Relaxed surfaces of GeCu5Zn2 (Pm)

Miller indices refer to the conventional cell with roughly a = 5.2 Å, b = 4.2 Å, c = 4.5 Å, beta = 90.0°. A slab's termination, or an adsorbate's site, needn't be the most stable one. Unless it was free, the lattice is the bulk crystal's, which may come from another functional.

A (201) slab (25 Cu, 5 Ge and 10 Zn atoms), relaxed in r2SCAN with the first 16 atoms held:
40
Lattice="4.2007 0 0 0 10.4662 0 0 0 23.9442" pbc="T T F"
Cu 0 0.03 10.045
Ge 0 7.874 9.984
Cu 0 2.682 10.055
Cu 0 5.283 10.085
Cu 2.1 0.066 11.596
Cu 2.1 2.681 11.604
Zn 2.1 5.272 11.624
Zn 2.1 7.95 11.649
Ge 0 1.356 12.247
Cu 0 3.978 12.308
Cu 0 6.631 12.318
Cu 0 9.232 12.348
Zn 2.1 1.433 13.912
Cu 2.1 4.015 13.859
Cu 2.1 6.629 13.867
Zn 2.1 9.22 13.887
Zn 2.1 0.039 7.151
Cu 2.1 2.634 7.249
Zn 2.1 7.854 7.158
Cu 2.1 5.256 7.273
Ge 0 3.948 7.469
Cu 0 1.352 7.809
Cu 0 6.534 7.766
Cu 0 9.2 7.776
Zn 2.1 1.314 9.381
Zn 2.1 3.984 9.433
Cu 2.1 6.581 9.383
Cu 2.1 9.201 9.418
Cu 0 0.088 14.503
Cu 0 2.705 14.532
Ge 0 5.317 14.501
Cu 0 7.95 14.519
Cu 2.1 0.066 16.099
Cu 2.1 7.962 16.159
Zn 2.1 2.707 16.31
Cu 0 1.382 16.624
Cu 0 4.037 16.634
Zn 2.1 5.403 16.735
Cu 0 6.672 16.651
Ge 0 9.264 16.721

A (010) slab (15 Cu, 3 Ge and 6 Zn atoms), relaxed in r2SCAN with the first 8 atoms held:
24
Lattice="4.5509 0 0 0.0212 5.2043 0 0 0 24.6417" pbc="T T F"
Cu 2.288 1.308 11.271
Cu 0.016 2.575 11.271
Cu 2.261 3.885 11.271
Ge 4.507 5.136 11.271
Cu 3.042 0.008 13.371
Zn 0.828 1.338 13.371
Zn 3.043 2.648 13.371
Cu 0.786 3.92 13.371
Ge 4.535 5.197 6.926
Cu 2.278 1.321 7.091
Cu 4.55 2.608 7.094
Cu 2.271 3.915 7.11
Cu 3.083 0.021 9.162
Zn 0.814 1.313 9.151
Zn 3.042 2.653 9.172
Cu 0.781 3.942 9.162
Cu 2.259 1.311 15.489
Cu 0.012 2.574 15.464
Cu 2.275 3.883 15.472
Ge 4.519 5.168 15.503
Cu 0.797 3.898 17.548
Cu 3.038 0.012 17.576
Zn 3.07 2.641 17.654
Zn 0.795 1.285 17.782

A (001) slab (15 Cu, 3 Ge and 6 Zn atoms), relaxed in r2SCAN with the first 8 atoms held:
24
Lattice="4.2007 0 0 0 5.2044 0 0 0 26.3489" pbc="T T F"
Ge 0 0.05 11.621
Cu 0 2.611 11.692
Cu 2.1 1.263 12.455
Zn 2.1 3.845 12.509
Cu 0 1.291 13.931
Cu 0 3.869 13.968
Zn 2.1 2.525 14.718
Cu 2.1 5.165 14.728
Ge 0 0.072 7.175
Cu 0 2.61 7.317
Zn 2.1 3.86 7.784
Cu 2.1 1.273 7.867
Cu 0 1.296 9.434
Cu 0 3.906 9.45
Zn 2.1 2.563 10.126
Cu 2.1 5.183 10.119
Ge 0 0.04 16.185
Cu 0 2.593 16.247
Cu 2.1 1.256 16.998
Zn 2.1 3.814 17.057
Cu 0 1.246 18.54
Cu 0 3.837 18.587
Cu 2.1 5.144 19.164
Zn 2.1 2.508 19.265

A (100) slab (15 Cu, 3 Ge and 6 Zn atoms), relaxed in r2SCAN with the first 8 atoms held:
24
Lattice="4.2007 0 0 0 4.5509 0 0 0 28.4533" pbc="T T F"
Zn 2.1 0.85 12.304
Cu 0 2.309 12.274
Cu 0 0.038 13.541
Zn 2.1 3.065 13.615
Cu 2.1 0.807 14.886
Cu 0 2.282 14.852
Ge 0 4.528 16.103
Cu 2.1 3.085 16.179
Zn 2.1 0.831 7.102
Cu 0 2.247 7.202
Cu 0 0.009 8.262
Zn 2.1 3.072 8.314
Cu 2.1 0.816 9.722
Cu 0 2.263 9.68
Cu 2.1 3.074 10.941
Ge 0 4.514 10.852
Zn 2.1 0.857 17.517
Cu 0 2.282 17.453
Cu 0 4.546 18.691
Zn 2.1 3.055 18.801
Cu 2.1 0.802 20.13
Cu 0 2.177 20.104
Cu 2.1 3.121 21.233
Ge 0 4.415 21.198
